Relaxed structures from a DFT study of Co substituting for Ru at the Σ3 (111)[1-10] symmetric tilt grain boundary in CsCl-type RuAl

They can include metastable forms and reference structures, such as a clean host or a free molecule. Learned potentials proposed many of the starting structures, and made any amorphous part.

A periodic cell (56 Al, 1 Co and 55 Ru atoms, net moment 1.2 μB), relaxed in r2SCAN with the first 20 atoms held:
112
Lattice="8.4373 0 0 4.2186 7.3069 0 0 0 24.9677" pbc="T T T"
Al 4.219 1.218 0
Al 8.437 1.218 0
Al 6.328 4.871 0
Al 10.547 4.871 0
Ru 2.109 0 1.16
Ru 6.328 0 1.16
Ru 4.219 3.653 1.16
Ru 8.437 3.653 1.16
Al 2.109 2.436 1.958
Al 6.328 2.436 1.958
Al 4.219 6.089 1.958
Al 8.437 6.089 1.958
Al 2.109 2.436 23.01
Al 6.328 2.436 23.01
Al 4.219 6.089 23.01
Al 8.437 6.089 23.01
Ru 2.109 0 23.808
Ru 6.328 0 23.808
Ru 4.219 3.653 23.808
Ru 8.437 3.653 23.808
Ru 4.218 1.217 2.617
Ru 8.437 1.216 2.617
Ru 6.328 4.871 2.618
Ru 10.546 4.87 2.616
Al 6.328 0 3.754
Al 4.22 3.651 3.754
Al 8.436 3.65 3.754
Al 6.328 7.305 3.765
Ru 2.11 2.433 4.494
Ru 6.328 2.434 4.498
Ru 4.22 6.088 4.494
Ru 8.437 6.088 4.494
Al 4.217 1.216 5.371
Al 8.439 1.216 5.371
Al 6.328 4.873 5.371
Al 10.547 4.87 5.359
Ru 6.328 -0.001 6.245
Ru 4.219 3.654 6.245
Ru 8.438 3.654 6.245
Ru 2.109 0.001 6.27
Al 2.11 2.433 7.127
Al 6.329 2.437 7.135
Al 4.223 6.092 7.127
Al 8.434 6.092 7.127
Ru 4.214 1.217 8.008
Ru 8.442 1.217 8.009
Ru 6.328 4.879 8.008
Ru 10.547 4.873 7.982
Al 6.328 0.008 8.731
Al 4.224 3.653 8.732
Al 8.433 3.653 8.732
Al 2.11 0.002 8.815
Ru 2.11 2.449 9.86
Ru 6.329 2.437 9.906
Ru 4.208 6.084 9.861
Ru 8.449 6.084 9.86
Al 4.177 1.194 10.544
Al 8.48 1.195 10.545
Al 6.329 4.921 10.544
Al 10.547 4.871 10.532
Co 2.11 0.001 11.325
Ru 6.329 0.013 11.32
Ru 4.23 3.648 11.321
Ru 8.427 3.648 11.322
Al 2.109 2.348 12.449
Al 6.328 2.438 12.505
Al 4.296 6.138 12.451
Al 8.36 6.138 12.45
Ru 2.109 0.002 13.636
Ru 4.21 3.657 13.629
Ru 8.444 3.658 13.63
Ru 10.546 7.3 13.628
Al 4.224 1.22 14.425
Al 8.432 1.221 14.425
Al 6.327 4.867 14.425
Al 10.546 4.874 14.429
Ru 2.109 2.445 15.079
Ru 6.327 2.438 15.1
Ru 4.212 6.087 15.081
Ru 8.442 6.086 15.081
Al 2.109 0.002 16.211
Al 6.327 0.003 16.225
Al 4.219 3.656 16.226
Al 8.437 3.655 16.226
Ru 4.217 1.219 16.963
Ru 8.438 1.219 16.963
Ru 6.328 4.875 16.963
Ru 10.546 4.873 16.966
Al 2.109 2.436 17.835
Al 6.327 2.437 17.839
Al 4.219 6.091 17.835
Al 8.436 6.091 17.835
Ru 2.109 0.001 18.714
Ru 6.328 0 18.718
Ru 4.218 3.654 18.718
Ru 8.437 3.654 18.718
Al 4.218 1.217 19.599
Al 8.437 1.217 19.599
Al 6.328 4.871 19.599
Al 10.546 4.871 19.599
Ru 2.109 2.434 20.473
Ru 6.328 2.434 20.473
Ru 4.218 6.087 20.473
Ru 8.437 6.088 20.473
Al 4.218 3.652 21.212
Al 8.437 3.652 21.212
Al 6.327 7.305 21.21
Al 10.546 7.305 21.212
Ru 4.218 1.217 22.351
Ru 8.437 1.217 22.35
Ru 6.328 4.871 22.35
Ru 10.547 4.87 22.351

A periodic cell (56 Al, 1 Co and 55 Ru atoms, net moment 0.7 μB), relaxed in r2SCAN with the first 20 atoms held:
112
Lattice="8.4373 0 0 4.2186 7.3069 0 0 0 24.9677" pbc="T T T"
Al 4.219 1.218 0
Al 8.437 1.218 0
Al 6.328 4.871 0
Al 10.547 4.871 0
Ru 2.109 0 1.16
Ru 6.328 0 1.16
Ru 4.219 3.653 1.16
Ru 8.437 3.653 1.16
Al 2.109 2.436 1.958
Al 6.328 2.436 1.958
Al 4.219 6.089 1.958
Al 8.437 6.089 1.958
Al 2.109 2.436 23.01
Al 6.328 2.436 23.01
Al 4.219 6.089 23.01
Al 8.437 6.089 23.01
Ru 2.109 0 23.808
Ru 6.328 0 23.808
Ru 4.219 3.653 23.808
Ru 8.437 3.653 23.808
Ru 4.219 1.217 2.613
Ru 8.437 1.216 2.613
Ru 6.328 4.87 2.615
Ru 10.547 4.871 2.613
Al 10.547 7.305 3.748
Al 4.221 3.653 3.757
Al 8.436 3.653 3.757
Al 6.328 7.303 3.757
Ru 2.11 2.434 4.485
Ru 6.328 2.434 4.493
Ru 4.219 6.088 4.493
Ru 8.438 6.088 4.492
Al 4.217 1.218 5.363
Al 8.439 1.218 5.363
Al 6.328 4.871 5.369
Al 10.547 4.868 5.363
Ru 6.328 0 6.232
Ru 2.11 0.001 6.253
Ru 4.218 3.653 6.253
Ru 8.438 3.653 6.253
Al 2.11 2.437 7.102
Al 6.328 2.436 7.126
Al 4.219 6.09 7.126
Al 8.438 6.09 7.126
Ru 4.205 1.227 8.004
Ru 8.451 1.227 8.003
Ru 6.328 4.873 8.006
Ru 10.547 4.857 8.003
Al 6.328 0.002 8.704
Al 4.224 3.658 8.753
Al 8.433 3.658 8.752
Al 6.328 7.303 8.753
Co 2.11 2.436 9.775
Ru 6.329 2.41 9.872
Ru 4.196 6.103 9.87
Ru 8.461 6.103 9.87
Al 4.164 1.25 10.52
Al 8.494 1.25 10.52
Al 10.547 4.806 10.519
Al 6.329 4.873 10.534
Ru 2.11 0.017 11.332
Ru 6.328 0 11.275
Ru 4.207 3.646 11.331
Ru 8.451 3.645 11.33
Al 2.11 2.438 12.385
Al 6.328 2.438 12.48
Al 4.218 6.092 12.478
Al 8.438 6.092 12.479
Ru 6.327 0.001 13.601
Ru 2.109 0.007 13.659
Ru 4.211 3.651 13.658
Ru 8.444 3.651 13.658
Al 4.235 1.21 14.432
Al 8.42 1.21 14.431
Al 6.328 4.871 14.446
Al 10.546 4.892 14.432
Ru 2.109 2.437 15.053
Ru 6.327 2.445 15.1
Ru 4.225 6.087 15.098
Ru 8.429 6.087 15.099
Al 2.109 0.004 16.239
Al 6.328 0.003 16.21
Al 4.218 3.656 16.239
Al 8.438 3.656 16.238
Ru 4.218 1.22 16.965
Ru 8.437 1.22 16.965
Ru 6.328 4.874 16.98
Ru 10.546 4.873 16.965
Al 2.109 2.437 17.837
Al 6.328 2.436 17.843
Al 4.217 6.092 17.843
Al 8.438 6.091 17.843
Ru 2.109 0.001 18.725
Ru 6.328 0 18.714
Ru 4.218 3.654 18.725
Ru 8.438 3.654 18.725
Al 4.22 1.217 19.602
Al 8.436 1.217 19.601
Al 6.328 4.871 19.608
Al 10.546 4.872 19.601
Ru 2.109 2.434 20.474
Ru 6.328 2.434 20.476
Ru 4.218 6.088 20.476
Ru 8.438 6.088 20.476
Al 4.218 3.651 21.216
Al 8.438 3.652 21.216
Al 6.328 7.306 21.216
Al 10.547 7.306 21.211
Ru 4.219 1.217 22.352
Ru 8.437 1.217 22.352
Ru 6.328 4.87 22.353
Ru 10.547 4.871 22.352

A slab (56 Al, 1 Co and 55 Ru atoms, net moment 8.7 μB), relaxed in r2SCAN with the first 20 atoms held:
112
Lattice="8.4373 0 0 4.2186 7.3069 0 0 0 36.33" pbc="T T F"
Al 2.105 2.441 15.773
Al 6.323 2.441 15.773
Al 4.214 6.095 15.773
Al 8.433 6.095 15.773
Ru 2.105 0.006 16.574
Ru 6.323 0.006 16.574
Ru 4.214 3.659 16.574
Ru 8.433 3.659 16.574
Al 4.214 1.224 17.731
Al 8.433 1.224 17.731
Al 6.323 4.877 17.731
Al 10.542 4.877 17.731
Ru 2.105 0.006 18.892
Ru 6.323 0.006 18.892
Ru 4.214 3.659 18.892
Ru 8.433 3.659 18.892
Al 2.105 2.441 19.678
Al 6.323 2.441 19.678
Al 4.214 6.095 19.678
Al 8.433 6.095 19.678
Ru 8.561 3.551 6.477
Ru 4.245 3.817 6.476
Ru 10.386 7.257 6.475
Co 2.107 0.007 6.633
Al 8.32 1.128 7.204
Al 4.191 1.367 7.204
Al 6.461 4.826 7.205
Al 10.546 4.879 7.261
Ru 2.02 2.429 7.897
Ru 4.269 6.029 7.898
Ru 8.465 6.174 7.898
Ru 6.323 2.441 7.963
Al 2.104 0.006 9.034
Al 6.357 0.015 8.966
Al 4.206 3.628 8.966
Al 8.409 3.684 8.966
Ru 4.207 1.217 9.754
Ru 8.443 1.222 9.755
Ru 6.321 4.887 9.755
Ru 10.543 4.878 9.778
Al 2.106 2.439 10.616
Al 6.324 2.442 10.613
Al 4.216 6.098 10.616
Al 8.43 6.096 10.616
Ru 2.105 0.006 11.509
Ru 6.325 0.002 11.479
Ru 4.21 3.66 11.479
Ru 8.435 3.663 11.479
Al 4.218 1.226 12.378
Al 8.429 1.226 12.378
Al 6.324 4.873 12.379
Al 10.542 4.877 12.391
Ru 2.103 2.44 13.242
Ru 6.324 2.442 13.237
Ru 4.217 6.095 13.242
Ru 8.432 6.098 13.242
Al 2.105 0.006 13.993
Al 6.324 0.005 13.977
Al 4.213 3.659 13.977
Al 8.433 3.66 13.977
Ru 4.216 1.225 15.11
Ru 8.431 1.226 15.11
Ru 6.323 4.876 15.11
Ru 10.542 4.878 15.113
Ru 4.214 1.224 20.355
Ru 8.432 1.224 20.355
Ru 6.324 4.877 20.354
Ru 10.542 4.877 20.355
Al 2.105 0.005 21.483
Al 6.323 0.005 21.484
Al 4.214 3.659 21.484
Al 8.433 3.659 21.484
Ru 2.105 2.441 22.214
Ru 6.323 2.441 22.214
Ru 4.214 6.095 22.214
Ru 8.433 6.095 22.214
Al 4.214 1.224 23.08
Al 8.433 1.224 23.08
Al 6.323 4.877 23.08
Al 10.542 4.877 23.08
Ru 2.105 0.006 23.98
Ru 6.323 0.006 23.98
Ru 4.214 3.659 23.98
Ru 8.433 3.659 23.981
Al 2.105 2.441 24.809
Al 6.323 2.441 24.809
Al 4.214 6.094 24.809
Al 8.433 6.094 24.809
Ru 4.214 1.222 25.696
Ru 8.433 1.222 25.696
Ru 6.324 4.876 25.696
Ru 10.542 4.876 25.696
Al 2.105 0.004 26.571
Al 6.324 0.004 26.571
Al 4.214 3.658 26.571
Al 8.433 3.658 26.571
Ru 2.105 2.439 27.387
Ru 6.324 2.439 27.387
Ru 4.214 6.093 27.387
Ru 8.433 6.093 27.387
Al 4.214 1.222 28.251
Al 8.433 1.222 28.251
Al 6.324 4.876 28.251
Al 10.542 4.876 28.25
Ru 2.105 0.004 29.177
Ru 6.324 0.004 29.177
Ru 4.214 3.658 29.178
Ru 8.433 3.658 29.178
Al 2.105 2.438 29.837
Al 6.323 2.438 29.837
Al 4.214 6.092 29.837
Al 8.433 6.092 29.837

A slab (56 Al, 1 Co and 55 Ru atoms, net moment 8.8 μB), relaxed in r2SCAN with the first 20 atoms held:
112
Lattice="8.4373 0 0 4.2186 7.3069 0 0 0 36.33" pbc="T T F"
Al 2.105 2.441 15.773
Al 6.323 2.441 15.773
Al 4.214 6.095 15.773
Al 8.433 6.095 15.773
Ru 2.105 0.006 16.574
Ru 6.323 0.006 16.574
Ru 4.214 3.659 16.574
Ru 8.433 3.659 16.574
Al 4.214 1.224 17.731
Al 8.433 1.224 17.731
Al 6.323 4.877 17.731
Al 10.542 4.877 17.731
Ru 2.105 0.006 18.892
Ru 6.323 0.006 18.892
Ru 4.214 3.659 18.892
Ru 8.433 3.659 18.892
Al 2.105 2.441 19.678
Al 6.323 2.441 19.678
Al 4.214 6.095 19.678
Al 8.433 6.095 19.678
Ru 4.087 3.552 6.477
Ru 8.402 3.819 6.476
Ru 10.696 7.258 6.476
Co 2.105 0.006 6.632
Al 4.326 1.131 7.205
Al 8.457 1.366 7.205
Al 6.186 4.826 7.205
Al 10.54 4.877 7.261
Ru 2.189 2.429 7.898
Ru 8.378 6.029 7.897
Ru 4.182 6.174 7.898
Ru 6.324 2.441 7.962
Al 2.104 0.007 9.034
Al 6.291 0.015 8.966
Al 8.441 3.628 8.965
Al 4.238 3.683 8.966
Ru 4.205 1.221 9.755
Ru 8.439 1.217 9.755
Ru 6.326 4.887 9.755
Ru 10.542 4.877 9.777
Al 2.103 2.439 10.616
Al 6.323 2.442 10.612
Al 4.217 6.096 10.616
Al 8.431 6.097 10.616
Ru 2.105 0.005 11.509
Ru 6.322 0.002 11.479
Ru 4.211 3.662 11.479
Ru 8.436 3.66 11.479
Al 4.217 1.226 12.378
Al 8.429 1.226 12.378
Al 6.323 4.873 12.379
Al 10.542 4.877 12.39
Ru 2.106 2.44 13.242
Ru 6.323 2.442 13.237
Ru 4.215 6.097 13.242
Ru 8.43 6.095 13.241
Al 2.105 0.006 13.992
Al 6.322 0.005 13.977
Al 4.214 3.66 13.977
Al 8.433 3.659 13.977
Ru 4.215 1.226 15.11
Ru 8.431 1.225 15.11
Ru 6.324 4.876 15.11
Ru 10.542 4.878 15.113
Ru 4.214 1.224 20.355
Ru 8.432 1.224 20.354
Ru 6.324 4.877 20.354
Ru 10.542 4.877 20.355
Al 2.105 0.005 21.483
Al 6.324 0.005 21.484
Al 4.214 3.659 21.484
Al 8.433 3.659 21.484
Ru 2.105 2.441 22.214
Ru 6.323 2.441 22.214
Ru 4.214 6.095 22.214
Ru 8.433 6.095 22.214
Al 4.214 1.224 23.081
Al 8.433 1.224 23.08
Al 6.323 4.877 23.08
Al 10.542 4.877 23.08
Ru 2.105 0.006 23.98
Ru 6.324 0.006 23.98
Ru 4.214 3.659 23.981
Ru 8.433 3.659 23.981
Al 2.105 2.441 24.809
Al 6.323 2.441 24.809
Al 4.214 6.094 24.809
Al 8.433 6.094 24.809
Ru 4.214 1.222 25.696
Ru 8.433 1.222 25.696
Ru 6.324 4.876 25.696
Ru 10.542 4.876 25.696
Al 2.105 0.004 26.571
Al 6.324 0.004 26.571
Al 4.214 3.658 26.571
Al 8.433 3.658 26.571
Ru 2.105 2.439 27.387
Ru 6.324 2.439 27.387
Ru 4.214 6.093 27.387
Ru 8.433 6.093 27.387
Al 4.214 1.222 28.251
Al 8.433 1.222 28.251
Al 6.324 4.876 28.251
Al 10.542 4.876 28.251
Ru 2.105 0.004 29.178
Ru 6.324 0.004 29.178
Ru 4.214 3.658 29.178
Ru 8.433 3.658 29.178
Al 2.105 2.438 29.837
Al 6.324 2.438 29.837
Al 4.214 6.092 29.837
Al 8.433 6.092 29.837

A slab (56 Al, 1 Co and 55 Ru atoms, net moment 8.7 μB), relaxed in r2SCAN with the first 20 atoms held:
112
Lattice="8.4373 0 0 4.2186 7.3069 0 0 0 36.33" pbc="T T F"
Al 2.105 2.441 15.773
Al 6.323 2.441 15.773
Al 4.214 6.095 15.773
Al 8.433 6.095 15.773
Ru 2.105 0.006 16.574
Ru 6.323 0.006 16.574
Ru 4.214 3.659 16.574
Ru 8.433 3.659 16.574
Al 4.214 1.224 17.731
Al 8.433 1.224 17.731
Al 6.323 4.877 17.731
Al 10.542 4.877 17.731
Ru 2.105 0.006 18.892
Ru 6.323 0.006 18.892
Ru 4.214 3.659 18.892
Ru 8.433 3.659 18.892
Al 2.105 2.441 19.678
Al 6.323 2.441 19.678
Al 4.214 6.095 19.678
Al 8.433 6.095 19.678
Ru 4.089 3.55 6.476
Ru 8.406 3.82 6.475
Ru 10.697 7.257 6.475
Co 2.105 0.005 6.633
Al 4.327 1.129 7.205
Al 8.457 1.368 7.204
Al 6.188 4.824 7.205
Al 10.543 4.878 7.261
Ru 2.19 2.428 7.897
Ru 8.379 6.029 7.898
Ru 4.185 6.175 7.897
Ru 6.324 2.44 7.963
Al 2.106 0.007 9.035
Al 6.292 0.014 8.966
Al 8.441 3.628 8.965
Al 4.239 3.683 8.966
Ru 4.205 1.222 9.756
Ru 8.44 1.217 9.755
Ru 6.327 4.887 9.755
Ru 10.543 4.877 9.777
Al 2.104 2.439 10.616
Al 6.324 2.442 10.613
Al 4.218 6.096 10.615
Al 8.431 6.098 10.616
Ru 2.105 0.006 11.509
Ru 6.322 0.002 11.479
Ru 4.212 3.663 11.479
Ru 8.437 3.66 11.479
Al 4.218 1.226 12.378
Al 8.43 1.226 12.378
Al 6.324 4.873 12.379
Al 10.542 4.877 12.39
Ru 2.106 2.44 13.242
Ru 6.324 2.442 13.237
Ru 4.215 6.098 13.241
Ru 8.431 6.095 13.241
Al 2.105 0.006 13.992
Al 6.323 0.005 13.977
Al 4.214 3.66 13.977
Al 8.434 3.659 13.977
Ru 4.216 1.226 15.11
Ru 8.431 1.225 15.11
Ru 6.324 4.876 15.11
Ru 10.542 4.878 15.113
Ru 4.214 1.224 20.355
Ru 8.433 1.224 20.354
Ru 6.324 4.877 20.354
Ru 10.542 4.877 20.355
Al 2.105 0.005 21.483
Al 6.324 0.005 21.484
Al 4.214 3.659 21.484
Al 8.433 3.659 21.484
Ru 2.105 2.441 22.214
Ru 6.323 2.441 22.214
Ru 4.214 6.095 22.214
Ru 8.433 6.095 22.214
Al 4.214 1.224 23.081
Al 8.433 1.224 23.08
Al 6.323 4.877 23.08
Al 10.542 4.877 23.08
Ru 2.105 0.006 23.98
Ru 6.324 0.006 23.98
Ru 4.214 3.659 23.981
Ru 8.433 3.659 23.981
Al 2.105 2.441 24.809
Al 6.323 2.441 24.809
Al 4.214 6.094 24.809
Al 8.433 6.094 24.809
Ru 4.214 1.222 25.696
Ru 8.433 1.222 25.696
Ru 6.324 4.876 25.696
Ru 10.542 4.876 25.696
Al 2.105 0.004 26.571
Al 6.324 0.004 26.571
Al 4.214 3.658 26.571
Al 8.433 3.658 26.571
Ru 2.105 2.439 27.387
Ru 6.324 2.439 27.387
Ru 4.214 6.093 27.387
Ru 8.433 6.093 27.387
Al 4.214 1.222 28.251
Al 8.433 1.222 28.251
Al 6.324 4.876 28.251
Al 10.542 4.876 28.251
Ru 2.105 0.004 29.178
Ru 6.324 0.004 29.178
Ru 4.214 3.658 29.178
Ru 8.433 3.658 29.178
Al 2.105 2.438 29.837
Al 6.324 2.438 29.837
Al 4.214 6.091 29.837
Al 8.433 6.092 29.837

A slab (56 Al, 1 Co and 55 Ru atoms, net moment 9.5 μB), relaxed in r2SCAN with the first 20 atoms held:
112
Lattice="8.4373 0 0 4.2186 7.3069 0 0 0 36.33" pbc="T T F"
Al 2.105 2.441 15.773
Al 6.323 2.441 15.773
Al 4.214 6.095 15.773
Al 8.433 6.095 15.773
Ru 2.105 0.006 16.574
Ru 6.323 0.006 16.574
Ru 4.214 3.659 16.574
Ru 8.433 3.659 16.574
Al 4.214 1.224 17.731
Al 8.433 1.224 17.731
Al 6.323 4.877 17.731
Al 10.542 4.877 17.731
Ru 2.105 0.006 18.892
Ru 6.323 0.006 18.892
Ru 4.214 3.659 18.892
Ru 8.433 3.659 18.892
Al 2.105 2.441 19.678
Al 6.323 2.441 19.678
Al 4.214 6.095 19.678
Al 8.433 6.095 19.678
Ru 2.268 0.045 6.525
Ru 3.967 3.528 6.534
Ru 8.328 3.611 6.52
Ru 10.753 7.267 6.479
Al 4.411 1.178 7.197
Al 6.132 4.867 7.153
Al 10.415 4.87 7.232
Al 8.604 1.235 7.25
Co 2.237 2.45 7.908
Ru 6.437 2.464 7.916
Ru 4.118 6.124 7.942
Ru 8.325 6.077 7.909
Al 6.276 0.01 8.969
Al 4.269 3.674 8.966
Al 8.473 3.665 8.993
Al 6.279 7.303 8.981
Ru 4.189 1.237 9.738
Ru 6.334 4.878 9.746
Ru 8.439 1.234 9.774
Ru 10.555 4.862 9.761
Al 6.317 2.443 10.614
Al 4.22 6.094 10.623
Al 8.436 6.099 10.612
Al 2.101 2.442 10.673
Ru 2.105 0.005 11.482
Ru 6.32 0.006 11.478
Ru 4.214 3.658 11.475
Ru 8.433 3.659 11.487
Al 4.215 1.225 12.375
Al 8.434 1.224 12.392
Al 6.321 4.876 12.376
Al 10.542 4.877 12.387
Ru 6.324 2.44 13.238
Ru 4.211 6.096 13.24
Ru 8.432 6.096 13.238
Ru 2.108 2.441 13.255
Al 2.104 0.002 13.979
Al 6.321 0.006 13.975
Al 4.219 3.66 13.976
Al 8.431 3.661 13.981
Ru 4.215 1.224 15.113
Ru 8.43 1.223 15.115
Ru 6.324 4.877 15.111
Ru 10.543 4.879 15.114
Ru 4.214 1.224 20.355
Ru 8.433 1.224 20.355
Ru 6.323 4.877 20.354
Ru 10.542 4.877 20.355
Al 2.105 0.005 21.484
Al 6.324 0.005 21.484
Al 4.214 3.659 21.484
Al 8.433 3.659 21.484
Ru 2.105 2.441 22.214
Ru 6.324 2.441 22.214
Ru 4.214 6.095 22.214
Ru 8.433 6.095 22.214
Al 4.214 1.224 23.081
Al 8.433 1.223 23.081
Al 6.324 4.877 23.08
Al 10.542 4.877 23.081
Ru 2.105 0.006 23.981
Ru 6.324 0.006 23.981
Ru 4.214 3.659 23.981
Ru 8.433 3.659 23.981
Al 2.105 2.441 24.809
Al 6.324 2.441 24.809
Al 4.214 6.094 24.809
Al 8.433 6.094 24.809
Ru 4.214 1.222 25.696
Ru 8.433 1.222 25.696
Ru 6.324 4.876 25.696
Ru 10.542 4.876 25.696
Al 2.105 0.004 26.571
Al 6.324 0.004 26.571
Al 4.214 3.658 26.571
Al 8.433 3.658 26.571
Ru 2.105 2.439 27.387
Ru 6.324 2.439 27.387
Ru 4.214 6.093 27.387
Ru 8.433 6.093 27.387
Al 4.214 1.222 28.251
Al 8.433 1.222 28.251
Al 6.324 4.876 28.251
Al 10.542 4.876 28.251
Ru 2.105 0.004 29.178
Ru 6.324 0.004 29.178
Ru 4.214 3.658 29.178
Ru 8.433 3.658 29.178
Al 2.105 2.438 29.837
Al 6.324 2.438 29.837
Al 4.214 6.091 29.837
Al 8.433 6.091 29.837

A slab (56 Al and 56 Ru atoms, net moment 9 μB), relaxed in r2SCAN with the first 20 atoms held:
112
Lattice="8.4373 0 0 4.2186 7.3069 0 0 0 36.33" pbc="T T F"
Al 2.105 2.441 15.773
Al 6.323 2.441 15.773
Al 4.214 6.095 15.773
Al 8.433 6.095 15.773
Ru 2.105 0.006 16.574
Ru 6.323 0.006 16.574
Ru 4.214 3.659 16.574
Ru 8.433 3.659 16.574
Al 4.214 1.224 17.731
Al 8.433 1.224 17.731
Al 6.323 4.877 17.731
Al 10.542 4.877 17.731
Ru 2.105 0.006 18.892
Ru 6.323 0.006 18.892
Ru 4.214 3.659 18.892
Ru 8.433 3.659 18.892
Al 2.105 2.441 19.678
Al 6.323 2.441 19.678
Al 4.214 6.095 19.678
Al 8.433 6.095 19.678
Ru 2.106 0.004 6.541
Ru 8.546 3.542 6.475
Ru 4.259 3.813 6.475
Ru 10.385 7.273 6.476
Al 8.316 1.127 7.215
Al 4.189 1.373 7.215
Al 6.465 4.822 7.215
Al 10.543 4.877 7.244
Ru 2.011 2.424 7.898
Ru 4.277 6.024 7.898
Ru 8.463 6.186 7.898
Ru 6.323 2.442 7.97
Al 2.104 0.008 9.001
Al 6.361 0.011 8.967
Al 4.199 3.626 8.966
Al 8.411 3.691 8.967
Ru 4.213 1.218 9.765
Ru 8.439 1.228 9.765
Ru 6.318 4.882 9.765
Ru 10.542 4.878 9.764
Al 2.107 2.443 10.616
Al 6.323 2.442 10.62
Al 4.213 6.097 10.615
Al 8.432 6.094 10.616
Ru 2.104 0.006 11.492
Ru 6.325 0.004 11.48
Ru 4.211 3.66 11.479
Ru 8.434 3.662 11.48
Al 4.216 1.226 12.384
Al 8.43 1.225 12.384
Al 6.324 4.875 12.384
Al 10.542 4.878 12.386
Ru 2.103 2.442 13.242
Ru 6.323 2.442 13.241
Ru 4.215 6.094 13.242
Ru 8.433 6.097 13.242
Al 2.105 0.006 13.985
Al 6.325 0.006 13.978
Al 4.213 3.659 13.978
Al 8.432 3.661 13.978
Ru 4.215 1.224 15.11
Ru 8.432 1.225 15.11
Ru 6.323 4.877 15.11
Ru 10.542 4.878 15.111
Ru 4.214 1.224 20.355
Ru 8.433 1.224 20.355
Ru 6.324 4.877 20.354
Ru 10.542 4.877 20.355
Al 2.105 0.005 21.483
Al 6.323 0.005 21.484
Al 4.214 3.658 21.484
Al 8.433 3.658 21.484
Ru 2.105 2.441 22.214
Ru 6.323 2.441 22.214
Ru 4.214 6.094 22.214
Ru 8.433 6.095 22.214
Al 4.214 1.223 23.081
Al 8.433 1.223 23.08
Al 6.324 4.877 23.08
Al 10.542 4.877 23.08
Ru 2.105 0.005 23.98
Ru 6.323 0.005 23.98
Ru 4.214 3.659 23.98
Ru 8.433 3.659 23.981
Al 2.105 2.441 24.809
Al 6.323 2.441 24.809
Al 4.214 6.094 24.809
Al 8.433 6.094 24.809
Ru 4.214 1.222 25.696
Ru 8.433 1.222 25.696
Ru 6.324 4.875 25.696
Ru 10.542 4.875 25.696
Al 2.105 0.004 26.571
Al 6.324 0.004 26.571
Al 4.214 3.657 26.571
Al 8.433 3.657 26.571
Ru 2.105 2.439 27.387
Ru 6.324 2.439 27.387
Ru 4.214 6.093 27.387
Ru 8.433 6.093 27.387
Al 4.214 1.222 28.251
Al 8.433 1.222 28.251
Al 6.324 4.875 28.251
Al 10.542 4.875 28.251
Ru 2.105 0.004 29.178
Ru 6.324 0.004 29.178
Ru 4.214 3.657 29.178
Ru 8.433 3.657 29.178
Al 2.105 2.438 29.837
Al 6.324 2.438 29.837
Al 4.214 6.091 29.837
Al 8.433 6.091 29.837
